Relaxed point defects in MoWS2Se2 (Pmma)

Each is one defect in a periodic cell, named by the atoms that it adds and removes. Nearby atoms may have rearranged, and its site needn't be the most stable one. Unless it was free, the lattice is the bulk crystal's, which may come from another functional.

One Se vacancy (Mo24S48Se47W24, charge -2), relaxed in r2SCAN+rVV10:
143
Lattice="0 9.7036 11.2026 0 9.7036 -11.2026 -12.8437 9.7036 0" pbc="T T T"
Se -11.279 17.966 -10.237
S -1.678 9.709 -9.377
S -4.764 12.941 -9.377
Mo -9.663 16.218 -9.271
Mo -3.221 9.708 -7.53
Mo -3.22 12.934 -7.531
S -11.19 19.491 -7.463
S -8.129 12.955 -7.434
S -11.208 16.207 -7.434
S -8.129 16.195 -7.433
Se -1.535 8.091 -6.572
Se -4.905 11.321 -6.567
Se -1.535 11.321 -6.572
Se -4.899 14.557 -6.57
Se -1.535 14.552 -6.572
W -9.668 14.575 -6.527
W -9.657 17.819 -6.538
W -9.617 21.032 -6.509
W -3.215 8.086 -4.68
Se -7.966 11.327 -4.659
W -3.217 11.322 -4.684
Se -7.977 14.568 -4.65
W -3.216 14.556 -4.681
Se -11.332 14.558 -4.617
Se -11.33 17.806 -4.64
Se -7.979 17.799 -4.641
Se -11.318 21.03 -4.634
Se -7.955 21.029 -4.604
S -1.671 6.47 -3.777
S -4.759 9.703 -3.778
S -1.673 9.704 -3.78
S -4.76 12.939 -3.778
S -1.673 12.938 -3.78
S -4.757 16.174 -3.776
S -1.672 16.172 -3.777
S -4.754 19.409 -3.775
Mo -9.633 12.938 -3.672
Mo -9.653 16.183 -3.668
Mo -9.65 19.414 -3.661
Mo -9.65 22.645 -3.661
Mo -3.211 6.467 -1.93
S -8.046 9.698 -1.866
Mo -3.212 9.703 -1.932
Mo -3.212 12.939 -1.933
S -8.049 12.951 -1.864
Mo -3.213 16.175 -1.931
Mo -3.213 19.41 -1.926
S -11.136 12.864 -1.761
S -11.184 16.146 -1.815
S -8.101 16.175 -1.827
S -11.198 19.405 -1.82
S -8.117 19.406 -1.81
S -11.197 22.654 -1.82
S -8.116 22.651 -1.81
S -11.184 25.912 -1.815
Se -1.53 4.848 -0.964
Se -4.896 4.85 -0.967
Se -4.892 8.085 -0.966
Se -1.529 8.086 -0.969
Se -4.889 11.321 -0.97
Se -1.53 11.321 -0.97
Se -4.893 14.557 -0.967
Se -1.53 14.556 -0.969
Se -4.898 17.791 -0.967
Se -1.531 17.793 -0.964
Se -4.9 21.025 -0.969
W -9.619 8.126 -0.947
W -9.491 11.318 -0.919
W -9.62 14.524 -0.946
W -9.658 17.778 -0.921
W -9.661 21.029 -0.916
W -9.658 24.28 -0.921
W -3.216 4.851 0.923
W -3.209 8.085 0.922
Se -7.828 11.33 0.943
W -3.209 11.321 0.922
W -3.21 14.558 0.922
W -3.217 17.792 0.923
W -3.225 21.025 0.922
Se -7.977 8.145 0.988
Se -11.275 14.388 0.972
Se -7.976 14.509 0.988
Se -11.343 17.754 0.963
Se -7.988 17.767 0.974
Se -11.341 21.03 0.969
Se -7.993 21.03 0.977
Se -11.344 24.305 0.962
Se -7.988 24.293 0.974
S -1.677 3.229 1.825
S -4.757 6.472 1.823
S -1.67 6.465 1.825
S -4.751 9.703 1.824
S -1.666 9.703 1.824
S -4.751 12.939 1.824
S -1.667 12.94 1.824
S -4.757 16.171 1.824
S -1.67 16.178 1.825
S -4.765 19.405 1.826
Mo -9.662 16.138 1.932
Mo -9.67 19.395 1.926
Mo -9.67 22.664 1.926
Mo -9.596 9.885 1.954
Mo -9.589 12.773 1.973
Mo -3.214 6.469 3.669
Mo -3.211 9.704 3.67
S -11.192 12.869 3.747
Mo -3.211 12.938 3.67
Mo -3.214 16.173 3.669
S -8.078 9.707 3.769
S -8.071 12.948 3.778
S -11.206 16.149 3.77
S -8.127 16.162 3.77
S -11.207 19.404 3.775
S -8.129 19.401 3.768
S -11.207 22.655 3.775
Se -4.895 8.088 4.634
Se -1.532 8.084 4.634
Se -4.892 11.321 4.635
Se -1.529 11.321 4.635
Se -4.894 14.554 4.634
Se -1.532 14.557 4.634
Se -4.898 17.788 4.633
W -9.656 14.537 4.668
W -9.668 17.78 4.675
W -9.662 21.029 4.668
W -3.213 8.087 6.525
W -3.211 11.321 6.525
W -3.212 14.555 6.526
Se -11.329 14.551 6.565
Se -7.978 14.557 6.565
Se -11.333 17.797 6.584
Se -7.976 17.788 6.552
Se -11.318 21.029 6.576
S -1.67 9.705 7.43
S -4.754 12.937 7.428
S -1.67 12.937 7.43
S -4.756 16.171 7.427
Mo -9.652 16.172 7.535
Mo -9.633 19.415 7.53
Mo -3.212 12.935 9.277
S -8.1 16.178 9.375
S -11.14 19.484 9.44
Se -1.529 11.321 10.248

One W vacancy (Mo24S48Se48W23, charge -4), relaxed in r2SCAN+rVV10:
143
Lattice="0 9.7036 11.2026 0 9.7036 -11.2026 -12.8437 9.7036 0" pbc="T T T"
Se -11.304 17.758 -10.253
S -1.658 9.703 -9.382
S -4.746 12.936 -9.377
Mo -9.63 16.129 -9.274
Mo -3.198 9.703 -7.534
Mo -3.198 12.939 -7.534
S -11.135 19.328 -7.459
S -8.084 12.928 -7.403
S -11.18 16.12 -7.437
S -8.078 16.114 -7.438
Se -1.516 8.085 -6.574
Se -4.879 11.321 -6.571
Se -1.507 11.321 -6.571
Se -4.888 14.551 -6.571
Se -1.516 14.557 -6.573
W -9.626 17.747 -6.604
W -9.631 14.532 -6.512
W -3.206 8.089 -4.684
W -3.198 11.321 -4.681
W -3.207 14.553 -4.684
Se -11.275 17.857 -4.67
Se -7.99 17.861 -4.662
Se -7.956 11.326 -4.606
Se -11.307 14.577 -4.613
Se -7.957 14.578 -4.613
Se -8.023 21.03 -4.58
Se -11.288 21.03 -4.549
S -1.668 6.468 -3.782
S -4.749 9.706 -3.782
S -1.657 9.704 -3.779
S -4.749 12.935 -3.782
S -1.657 12.938 -3.779
S -4.755 16.17 -3.782
S -1.668 16.174 -3.782
S -4.764 19.407 -3.779
Mo -9.632 12.95 -3.65
Mo -9.632 16.21 -3.673
Mo -9.64 19.454 -3.571
Mo -9.641 22.607 -3.571
Mo -3.212 6.468 -1.935
Mo -3.207 9.703 -1.937
Mo -3.208 12.938 -1.937
Mo -3.212 16.173 -1.935
Mo -3.213 19.407 -1.934
S -8.093 9.705 -1.804
S -11.169 12.948 -1.802
S -8.093 12.949 -1.803
S -11.178 16.21 -1.833
S -8.087 16.211 -1.833
S -11.19 19.417 -1.752
S -8.081 19.42 -1.758
S -11.19 22.644 -1.751
S -8.081 22.641 -1.759
S -11.179 25.851 -1.832
Se -4.893 4.851 -0.97
Se -1.528 4.85 -0.973
Se -4.893 8.087 -0.974
Se -1.53 8.084 -0.97
Se -4.893 11.321 -0.974
Se -1.527 11.321 -0.967
Se -4.893 14.554 -0.973
Se -1.53 14.557 -0.97
Se -4.893 17.791 -0.97
Se -1.528 17.791 -0.973
Se -4.897 21.024 -0.97
W -9.63 11.327 -0.893
W -9.632 14.598 -0.94
W -9.634 17.81 -0.888
W -9.636 21.03 -0.86
W -9.634 24.251 -0.888
W -3.207 4.85 0.919
Se -7.954 8.048 0.942
W -3.215 8.087 0.92
W -3.218 11.321 0.922
Se -11.306 14.6 0.947
Se -7.956 14.605 0.943
W -3.214 14.555 0.92
W -3.207 17.791 0.919
W -3.205 21.024 0.918
Se -11.291 11.326 1.022
Se -7.967 11.328 1.022
Se -11.321 17.82 0.986
Se -7.945 17.822 0.984
Se -11.323 21.031 1.011
Se -7.946 21.03 1.008
Se -11.32 24.242 0.987
Se -7.944 24.238 0.984
S -1.658 3.235 1.82
S -4.754 6.466 1.822
S -1.668 6.471 1.822
S -4.764 9.702 1.821
S -1.676 9.705 1.825
S -4.764 12.94 1.821
S -1.676 12.937 1.825
S -4.754 16.175 1.823
S -1.668 16.171 1.823
S -4.746 19.409 1.826
Mo -9.623 9.65 1.922
Mo -9.629 13.005 1.921
Mo -9.632 16.229 1.929
Mo -9.634 19.425 1.96
Mo -9.633 22.635 1.96
Mo -3.211 6.469 3.67
S -8.087 9.599 3.731
Mo -3.224 9.702 3.668
Mo -3.224 12.939 3.668
S -11.152 13.039 3.737
S -8.104 13.045 3.736
Mo -3.211 16.172 3.67
S -11.184 16.24 3.765
S -8.081 16.241 3.764
S -11.182 19.428 3.801
S -8.085 19.427 3.8
S -11.181 22.633 3.801
Se -4.906 8.084 4.629
Se -1.534 8.09 4.631
Se -4.913 11.321 4.633
Se -1.541 11.321 4.632
W -9.632 14.61 4.598
Se -4.907 14.557 4.629
Se -1.534 14.551 4.631
Se -4.887 17.793 4.631
W -9.633 17.824 4.691
W -9.633 21.03 4.704
W -3.215 8.087 6.519
W -3.223 11.321 6.523
Se -11.278 14.5 6.535
Se -7.993 14.496 6.538
W -3.215 14.554 6.519
Se -11.308 17.78 6.59
Se -7.958 17.778 6.589
Se -11.308 21.03 6.598
S -1.674 9.705 7.421
S -4.764 12.938 7.424
S -1.674 12.936 7.421
S -4.755 16.175 7.42
Mo -9.634 16.147 7.53
Mo -9.632 19.407 7.552
Mo -3.213 12.938 9.268
S -8.087 16.146 9.369
S -11.169 19.409 9.401
Se -1.525 11.321 10.23
W -9.631 17.76 10.263

One Mo vacancy (Mo23S48Se48W24, charge -4), loosely relaxed in r2SCAN+rVV10:
143
Lattice="0 9.7036 11.2026 0 9.7036 -11.2026 -12.8437 9.7036 0" pbc="T T T"
Se -11.089 17.894 -10.248
S -1.658 9.703 -9.383
S -4.752 12.935 -9.383
Mo -9.585 16.15 -9.338
Mo -3.203 9.703 -7.536
Mo -3.21 12.937 -7.537
S -8.089 12.958 -7.452
S -11.145 16.229 -7.493
S -8.088 16.226 -7.463
S -11.179 19.415 -7.378
Se -1.515 8.089 -6.575
Se -4.891 11.319 -6.575
Se -1.516 11.318 -6.575
W -9.626 14.591 -6.57
Se -4.897 14.554 -6.575
Se -1.526 14.555 -6.574
W -9.63 17.824 -6.509
W -9.646 21.003 -6.511
W -3.209 8.086 -4.688
Se -7.963 11.338 -4.652
W -3.209 11.321 -4.687
Se -11.308 14.597 -4.688
Se -7.956 14.592 -4.677
W -3.212 14.555 -4.685
Se -11.312 17.804 -4.635
Se -7.952 17.805 -4.629
Se -11.316 21.026 -4.627
Se -7.958 21.023 -4.641
S -1.67 6.467 -3.781
S -4.753 9.703 -3.781
S -1.668 9.704 -3.781
S -4.754 12.936 -3.78
S -1.669 12.939 -3.78
S -4.753 16.173 -3.781
S -1.668 16.173 -3.782
S -4.756 19.406 -3.781
Mo -9.637 12.986 -3.717
Mo -9.634 16.2 -3.676
Mo -9.635 19.415 -3.659
Mo -9.633 22.63 -3.677
Mo -3.214 6.472 -1.934
Mo -3.211 9.705 -1.932
Mo -3.213 12.937 -1.932
S -11.202 13.01 -1.895
S -8.095 12.997 -1.878
Mo -3.208 16.174 -1.934
Mo -3.21 19.407 -1.935
S -11.169 25.838 -1.871
S -8.124 9.728 -1.808
S -11.188 16.208 -1.847
S -8.088 16.2 -1.842
S -11.186 19.417 -1.828
S -8.082 19.414 -1.829
S -11.177 22.632 -1.84
S -8.078 22.621 -1.849
Se -4.895 4.852 -0.971
Se -1.526 4.851 -0.971
Se -4.909 8.087 -0.972
Se -1.531 8.086 -0.972
Se -4.91 11.321 -0.967
Se -1.53 11.321 -0.971
W -9.661 11.424 -0.978
W -9.647 14.595 -0.962
Se -4.896 14.555 -0.971
Se -1.525 14.556 -0.971
Se -4.89 17.79 -0.971
Se -1.512 17.79 -0.967
Se -4.89 21.024 -0.971
W -9.617 24.237 -0.962
W -9.635 17.808 -0.936
W -9.632 21.022 -0.936
W -3.21 4.852 0.92
Se -7.852 7.987 0.853
W -3.22 8.085 0.914
Se -8.145 11.252 0.94
W -3.218 11.32 0.916
Se -11.391 11.424 0.856
Se -11.334 14.596 0.93
Se -7.966 14.564 0.933
W -3.211 14.555 0.92
W -3.204 17.789 0.918
W -3.201 21.026 0.915
Se -7.93 24.234 0.93
Se -11.297 24.268 0.936
Se -11.316 17.805 0.952
Se -7.952 17.799 0.951
Se -11.315 21.03 0.951
Se -7.95 21.024 0.951
S -1.661 3.235 1.821
S -4.761 6.468 1.82
S -1.67 6.472 1.819
S -4.764 9.703 1.819
S -1.675 9.702 1.819
S -4.763 12.936 1.816
S -1.67 12.936 1.819
S -4.752 16.174 1.82
S -1.659 16.173 1.818
S -4.746 19.408 1.82
Mo -9.674 12.976 1.863
Mo -9.636 16.198 1.9
Mo -9.633 19.415 1.91
Mo -9.63 22.63 1.9
Mo -3.211 6.468 3.665
Mo -3.218 9.703 3.666
S -11.179 12.901 3.735
S -8.122 12.894 3.713
Mo -3.215 12.937 3.663
S -8.096 16.162 3.749
Mo -3.208 16.174 3.664
S -11.17 22.666 3.749
S -8.117 9.706 3.809
S -11.178 16.168 3.751
S -11.171 19.415 3.759
S -8.095 19.413 3.758
Se -4.905 8.087 4.628
Se -1.531 8.086 4.627
Se -4.906 11.318 4.627
Se -1.533 11.32 4.626
W -9.643 14.533 4.633
Se -4.896 14.555 4.625
Se -1.528 14.555 4.626
Se -4.891 17.791 4.627
W -9.634 17.789 4.655
W -9.632 21.039 4.654
W -3.212 8.087 6.517
W -3.213 11.319 6.516
Se -11.311 14.535 6.527
Se -7.959 14.529 6.514
W -3.212 14.555 6.516
Se -7.96 17.791 6.549
Se -11.305 21.037 6.549
Se -11.303 17.788 6.552
S -1.666 9.703 7.422
S -4.754 12.937 7.421
S -1.668 12.936 7.418
S -4.754 16.174 7.419
Mo -9.629 16.14 7.487
Mo -9.631 19.415 7.513
Mo -3.207 12.935 9.268
S -8.061 16.116 9.304
S -11.139 19.398 9.396
Se -1.513 11.321 10.231
W -9.597 17.703 10.229

One Mo vacancy (Mo23S48Se48W24, charge -3, atomic moments summing to 0.8 μB), relaxed in r2SCAN+rVV10:
143
Lattice="0 9.7036 11.2026 0 9.7036 -11.2026 -12.8437 9.7036 0" pbc="T T T"
Se -11.154 17.896 -10.232
S -1.657 9.705 -9.384
S -4.749 12.935 -9.384
Mo -9.597 16.175 -9.307
Mo -3.201 9.704 -7.537
Mo -3.208 12.937 -7.538
S -11.155 16.208 -7.463
S -8.087 12.947 -7.439
S -8.078 16.2 -7.446
S -11.152 19.421 -7.38
Se -1.52 8.087 -6.573
Se -4.888 11.319 -6.578
Se -1.52 11.32 -6.573
W -9.625 14.58 -6.551
Se -4.892 14.553 -6.575
Se -1.529 14.556 -6.576
W -9.617 17.795 -6.511
W -9.641 20.961 -6.466
W -3.211 8.087 -4.687
W -3.21 11.322 -4.687
Se -11.311 14.585 -4.668
Se -7.951 14.58 -4.657
W -3.21 14.555 -4.685
Se -7.955 11.33 -4.642
Se -11.306 17.801 -4.632
Se -7.951 17.8 -4.617
Se -11.323 21.025 -4.594
Se -7.946 21.024 -4.603
S -1.673 6.469 -3.78
S -4.756 9.704 -3.785
S -1.672 9.704 -3.778
S -4.754 12.938 -3.783
S -1.67 12.939 -3.78
S -4.75 16.173 -3.779
S -1.666 16.174 -3.784
S -4.751 19.406 -3.779
Mo -9.635 12.971 -3.706
Mo -9.633 16.19 -3.668
Mo -9.633 22.638 -3.662
Mo -9.632 19.417 -3.646
Mo -3.219 6.472 -1.936
Mo -3.219 9.705 -1.933
Mo -3.214 12.938 -1.934
S -11.193 12.991 -1.876
S -8.098 12.982 -1.863
Mo -3.204 16.174 -1.934
Mo -3.204 19.407 -1.935
S -11.168 25.851 -1.855
S -8.108 9.722 -1.813
S -11.186 16.202 -1.839
S -8.087 16.194 -1.833
S -11.181 19.415 -1.813
S -8.084 19.413 -1.813
S -11.178 22.639 -1.822
S -8.081 22.631 -1.829
Se -4.894 4.849 -0.972
Se -1.532 4.856 -0.973
Se -4.91 8.087 -0.972
Se -1.539 8.088 -0.972
Se -4.908 11.325 -0.969
Se -1.537 11.32 -0.971
W -9.653 11.392 -0.969
Se -4.891 14.559 -0.973
Se -1.526 14.554 -0.971
Se -4.883 17.791 -0.971
Se -1.513 17.789 -0.968
Se -4.885 21.023 -0.972
W -9.645 14.592 -0.948
W -9.634 17.803 -0.921
W -9.632 21.026 -0.917
W -9.622 24.246 -0.942
W -3.211 4.853 0.918
Se -7.88 8.03 0.895
W -3.223 8.086 0.914
Se -8.112 11.26 0.949
W -3.22 11.322 0.915
Se -11.388 11.42 0.876
Se -11.341 14.604 0.934
Se -7.957 14.568 0.939
W -3.21 14.556 0.917
W -3.2 17.79 0.916
W -3.199 21.027 0.914
Se -7.939 24.254 0.949
Se -11.315 17.807 0.966
Se -7.952 17.8 0.966
Se -11.315 21.035 0.967
Se -7.948 21.03 0.967
Se -11.298 24.281 0.955
S -1.661 3.238 1.819
S -4.761 6.468 1.82
S -1.673 6.474 1.818
S -4.764 9.705 1.819
S -1.679 9.703 1.818
S -4.762 12.94 1.817
S -1.672 12.936 1.819
Mo -9.675 12.978 1.84
S -4.748 16.177 1.819
S -1.659 16.173 1.819
S -4.742 19.409 1.818
Mo -9.636 16.19 1.916
Mo -9.632 19.416 1.928
Mo -9.63 22.64 1.919
Mo -3.213 6.469 3.665
Mo -3.221 9.704 3.666
S -11.168 12.874 3.745
S -8.136 12.87 3.723
Mo -3.216 12.937 3.664
Mo -3.207 16.174 3.664
S -8.087 9.71 3.844
S -11.176 16.162 3.763
S -8.097 16.154 3.763
S -11.172 19.41 3.773
S -8.092 19.407 3.772
S -11.171 22.656 3.763
Se -4.9 8.086 4.63
Se -1.534 8.089 4.625
Se -4.903 11.32 4.629
Se -1.536 11.32 4.624
W -9.642 14.525 4.647
Se -4.893 14.557 4.624
Se -1.531 14.553 4.627
Se -4.888 17.792 4.623
W -9.633 17.782 4.669
W -9.631 21.033 4.669
W -3.21 8.087 6.517
W -3.213 11.321 6.516
Se -11.314 14.535 6.541
Se -7.957 14.53 6.528
W -3.213 14.556 6.516
Se -11.307 17.785 6.562
Se -7.955 17.786 6.56
Se -11.31 21.03 6.559
S -1.666 9.705 7.418
S -4.753 12.938 7.422
S -1.669 12.938 7.417
S -4.757 16.175 7.417
Mo -9.63 16.148 7.498
Mo -9.63 19.409 7.523
Mo -3.207 12.936 9.267
S -8.068 16.131 9.328
S -11.15 19.401 9.391
Se -1.515 11.323 10.229
W -9.603 17.73 10.25
